Relaxed structures: Fm-3m KF(100) on C2/m In2Si2O7(110)

7 cells of KF(100) on 4 of In2Si2O7(110), with [001] along [1-10]; the film is strained by +3.2% and +0.9% in the plane and −0.5% along its normal. The learned potential PET-MAD placed the film on the substrate, for up to three pairs of terminations. DFT then relaxed up to 6 Å on each side of the interface, with the rest of the substrate held and the rest of the film rigid, and the same atoms of each slab alone.

The interface (49 F, 32 In, 49 K, 112 O and 32 Si atoms), relaxed in r2SCAN+rVV10:
274
Lattice="-0.7343 5.3919 0 -18.8165 0 0 0 0 51.2" pbc="T T F"
O -14.531 2.636 6.609
O -9.827 2.636 6.609
O -5.123 2.636 6.609
O -0.419 2.636 6.609
O -16.171 0.377 6.831
O -11.467 0.377 6.831
O -6.763 0.377 6.831
O -2.059 0.377 6.831
In -17.846 4 7.294
In -13.142 4 7.294
In -8.437 4 7.294
In -3.733 4 7.294
Si -15.427 1.642 7.547
Si -10.723 1.642 7.547
Si -6.019 1.642 7.547
Si -1.315 1.642 7.547
O -16.529 2.641 8.302
O -11.825 2.641 8.302
O -7.121 2.641 8.302
O -2.417 2.641 8.302
O -14.465 1.056 8.729
O -9.761 1.056 8.729
O -5.056 1.056 8.729
O -0.352 1.056 8.729
O -18.505 4.264 9.254
O -13.801 4.264 9.254
O -9.097 4.264 9.254
O -4.393 4.264 9.254
Si -18.647 0.081 9.91
Si -13.943 0.081 9.91
Si -9.239 0.081 9.91
Si -4.534 0.081 9.91
In -17.051 2.989 10.366
In -12.347 2.989 10.366
In -7.643 2.989 10.366
In -2.938 2.989 10.366
O -15.945 4.825 10.695
O -11.241 4.825 10.695
O -6.537 4.825 10.695
O -1.833 4.825 10.695
O -17.75 1.05 10.87
O -13.046 1.05 10.87
O -8.342 1.05 10.87
O -3.638 1.05 10.87
O -15.631 2.233 11.92
O -10.926 2.233 11.92
O -6.222 2.233 11.92
O -1.518 2.233 11.92
O -18.218 3.912 11.926
O -13.514 3.912 11.926
O -8.81 3.912 11.926
O -4.106 3.912 11.926
In -16.315 0.275 12.355
In -11.611 0.275 12.355
In -6.907 0.275 12.355
In -2.203 0.275 12.355
Si -14.708 3.252 12.805
Si -10.004 3.252 12.805
Si -5.3 3.252 12.805
Si -0.596 3.252 12.805
O -15.63 4.385 13.537
O -10.926 4.385 13.537
O -6.222 4.385 13.537
O -1.518 4.385 13.537
O -18.667 2.394 13.947
O -13.963 2.394 13.947
O -9.259 2.394 13.947
O -4.555 2.394 13.947
O -17 0.402 14.357
O -12.296 0.402 14.357
O -7.592 0.402 14.357
O -2.888 0.402 14.357
Si -17.922 1.535 15.089
Si -13.218 1.535 15.089
Si -8.514 1.535 15.089
Si -3.81 1.535 15.089
In -16.315 4.512 15.539
In -11.611 4.512 15.539
In -6.907 4.512 15.539
In -2.203 4.512 15.539
O -14.412 0.875 15.968
O -9.708 0.875 15.968
O -5.004 0.875 15.968
O -0.3 0.875 15.968
O -17 2.554 15.974
O -12.296 2.554 15.974
O -7.592 2.554 15.974
O -2.888 2.554 15.974
O -16.75 0.02 17.106
O -12.045 0.02 17.106
O -7.341 0.02 17.106
O -2.637 0.02 17.106
O -14.896 3.732 17.099
O -10.192 3.732 17.099
O -5.488 3.732 17.099
O -0.784 3.732 17.099
In -15.581 1.774 17.534
In -10.877 1.774 17.534
In -6.173 1.774 17.534
In -1.468 1.774 17.534
Si -18.678 4.751 17.984
Si -13.974 4.751 17.984
Si -9.27 4.751 17.984
Si -4.566 4.751 17.984
O -18.866 0.493 18.717
O -14.162 0.493 18.717
O -9.458 0.493 18.717
O -4.754 0.493 18.717
O -17.933 3.893 19.126
O -13.229 3.893 19.126
O -8.525 3.893 19.126
O -3.821 3.893 19.126
O -16.266 1.901 19.536
O -11.562 1.901 19.536
O -6.857 1.901 19.536
O -2.153 1.901 19.536
Si -17.188 3.034 20.268
Si -12.484 3.034 20.268
Si -7.78 3.034 20.268
Si -3.075 3.034 20.268
In -14.847 0.619 20.719
In -10.143 0.619 20.719
In -5.438 0.619 20.719
In -0.734 0.619 20.719
O -18.382 2.374 21.147
O -13.678 2.374 21.147
O -8.974 2.374 21.147
O -4.27 2.374 21.147
O -16.266 4.053 21.153
O -11.562 4.053 21.153
O -6.857 4.053 21.153
O -2.153 4.053 21.153
O -4.747 5.247 22.2
O -18.861 5.257 22.208
O -14.165 5.263 22.202
O -9.455 5.25 22.193
O -11.265 1.49 22.348
O -15.961 1.488 22.367
O -6.545 1.463 22.379
O -1.849 1.476 22.376
In -14.816 3.298 22.7
In -10.108 3.288 22.689
In -5.415 3.289 22.701
In -0.709 3.296 22.701
Si -17.225 0.841 23.162
Si -12.524 0.846 23.151
Si -7.818 0.817 23.162
Si -3.115 0.824 23.165
O -18.087 2.033 23.872
O -13.38 2.028 23.884
O -8.671 2.011 23.867
O -3.984 2.01 23.875
O -17.416 5.227 24.306
O -12.685 5.21 24.261
O -8.044 5.159 24.29
O -3.322 5.193 24.303
O -10.698 3.523 24.707
O -5.962 3.597 24.737
O -1.235 3.63 24.739
O -15.329 3.661 24.732
Si -11.715 4.617 25.404
Si -7.067 4.599 25.454
Si -2.336 4.634 25.461
Si -16.419 4.675 25.454
In -9.393 2.285 25.849
In -18.769 2.349 25.854
In -4.692 2.305 25.854
In -14.049 2.402 25.877
O -10.129 0.386 26.117
O -5.578 0.444 26.178
O -14.915 0.515 26.172
O -0.838 0.48 26.179
O -17.279 3.716 26.448
O -3.197 3.663 26.445
O -7.915 3.637 26.459
O -12.597 3.793 26.481
F -9.821 2.249 27.973
F -5.03 2.384 28.011
F -19.026 2.466 28.016
F -14.298 2.551 27.998
K -10.249 4.711 28.433
K -14.357 5.385 28.371
K -5.38 5.004 28.513
K -19.244 5.192 28.479
K -7.446 2.285 28.811
K -2.594 2.514 28.806
K -16.585 2.707 28.848
F -2.927 5.273 29.119
F -16.779 5.358 29.143
F -7.877 5.107 29.182
F -13.044 0.775 31.336
F -10.894 4.093 31.299
K -10.466 1.401 31.368
K -13.49 3.47 31.388
F -18.394 0.093 31.471
K -15.742 0.392 31.513
F -7.865 1.873 31.483
K -5.2 2.06 31.466
F -2.584 2.468 31.474
K -18.778 2.788 31.485
F -16.112 3.06 31.481
K -8.202 4.524 31.523
F -5.549 4.744 31.464
K -2.935 5.154 31.533
K -18.384 0.129 34.079
F -15.748 0.514 34.079
K -13.113 0.899 34.079
F -10.477 1.284 34.079
K -7.841 1.669 34.079
F -5.206 2.054 34.079
K -2.57 2.439 34.079
F -18.751 2.825 34.079
K -16.115 3.21 34.079
F -13.48 3.595 34.079
K -10.844 3.98 34.079
F -8.209 4.365 34.079
K -5.573 4.75 34.079
F -2.937 5.135 34.079
F -18.384 0.129 36.704
K -15.748 0.514 36.704
F -13.113 0.899 36.704
K -10.477 1.284 36.704
F -7.841 1.669 36.704
K -5.206 2.054 36.704
F -2.57 2.439 36.704
K -18.751 2.825 36.704
F -16.115 3.21 36.704
K -13.48 3.595 36.704
F -10.844 3.98 36.704
K -8.209 4.365 36.704
F -5.573 4.75 36.704
K -2.937 5.135 36.704
K -18.384 0.129 39.329
F -15.748 0.514 39.329
K -13.113 0.899 39.329
F -10.477 1.284 39.329
K -7.841 1.669 39.329
F -5.206 2.054 39.329
K -2.57 2.439 39.329
F -18.751 2.825 39.329
K -16.115 3.21 39.329
F -13.48 3.595 39.329
K -10.844 3.98 39.329
F -8.209 4.365 39.329
K -5.573 4.75 39.329
F -2.937 5.135 39.329
F -18.384 0.131 41.969
K -15.739 0.521 41.957
F -13.113 0.901 41.969
K -10.468 1.292 41.957
F -7.841 1.671 41.969
K -5.197 2.062 41.957
F -2.57 2.442 41.969
K -18.742 2.832 41.957
F -16.115 3.212 41.969
K -13.471 3.603 41.957
F -10.844 3.982 41.969
K -8.199 4.373 41.957
F -5.573 4.752 41.969
K -2.928 5.143 41.957
K -18.385 0.128 44.585
F -15.75 0.511 44.564
K -13.114 0.898 44.585
F -10.479 1.282 44.564
K -7.842 1.669 44.585
F -5.208 2.052 44.564
K -2.571 2.439 44.585
F -18.753 2.822 44.564
K -16.116 3.209 44.585
F -13.482 3.592 44.564
K -10.845 3.98 44.585
F -8.211 4.363 44.564
K -5.574 4.75 44.585
F -2.939 5.133 44.564

The strained slab of Fm-3m KF(100) alone (49 F and 49 K atoms), relaxed in r2SCAN+rVV10:
98
Lattice="-0.7343 5.3919 0 -18.8165 0 0 0 0 28.8" pbc="T T F"
K -18.384 0.125 6.519
F -15.749 0.51 6.537
K -13.113 0.896 6.519
F -10.478 1.28 6.537
K -7.841 1.666 6.519
F -5.206 2.051 6.537
K -2.57 2.436 6.519
F -18.752 2.821 6.537
K -16.116 3.206 6.519
F -13.48 3.591 6.537
K -10.844 3.977 6.519
F -8.209 4.362 6.537
K -5.573 4.747 6.519
F -2.938 5.132 6.537
F -18.385 0.126 9.141
F -13.113 0.896 9.141
F -7.842 1.666 9.141
F -2.571 2.437 9.141
F -16.116 3.207 9.141
F -10.845 3.977 9.141
F -5.574 4.747 9.141
K -15.748 0.511 9.15
K -10.477 1.281 9.15
K -5.205 2.051 9.15
K -18.751 2.821 9.15
K -13.479 3.592 9.15
K -8.208 4.362 9.15
K -2.937 5.132 9.15
K -18.383 0.125 11.775
F -15.748 0.51 11.775
K -13.112 0.895 11.775
F -10.476 1.281 11.775
K -7.841 1.666 11.775
F -5.205 2.051 11.775
K -2.57 2.436 11.775
F -18.75 2.821 11.775
K -16.115 3.206 11.775
F -13.479 3.591 11.775
K -10.844 3.977 11.775
F -8.208 4.362 11.775
K -5.572 4.747 11.775
F -2.937 5.132 11.775
F -18.383 0.125 14.4
K -15.748 0.51 14.4
F -13.112 0.895 14.4
K -10.476 1.281 14.4
F -7.841 1.666 14.4
K -5.205 2.051 14.4
F -2.57 2.436 14.4
K -18.75 2.821 14.4
F -16.115 3.206 14.4
K -13.479 3.591 14.4
F -10.844 3.977 14.4
K -8.208 4.362 14.4
F -5.572 4.747 14.4
K -2.937 5.132 14.4
K -18.383 0.125 17.025
F -15.748 0.51 17.025
K -13.112 0.895 17.025
F -10.476 1.281 17.025
K -7.841 1.666 17.025
F -5.205 2.051 17.025
K -2.57 2.436 17.025
F -18.75 2.821 17.025
K -16.115 3.206 17.025
F -13.479 3.591 17.025
K -10.844 3.977 17.025
F -8.208 4.362 17.025
K -5.572 4.747 17.025
F -2.937 5.132 17.025
F -18.383 0.127 19.666
K -15.739 0.518 19.653
F -13.112 0.898 19.666
K -10.467 1.288 19.653
F -7.841 1.668 19.666
K -5.196 2.059 19.653
F -2.569 2.438 19.666
K -18.741 2.829 19.653
F -16.115 3.208 19.666
K -13.47 3.599 19.653
F -10.844 3.979 19.666
K -8.199 4.37 19.653
F -5.572 4.749 19.666
K -2.928 5.14 19.653
K -18.384 0.125 22.281
F -15.75 0.508 22.26
K -13.113 0.895 22.281
F -10.478 1.278 22.26
K -7.842 1.665 22.281
F -5.207 2.049 22.26
K -2.571 2.436 22.281
F -18.753 2.819 22.26
K -16.116 3.206 22.281
F -13.481 3.589 22.26
K -10.844 3.976 22.281
F -8.21 4.359 22.26
K -5.573 4.747 22.281
F -2.939 5.13 22.26
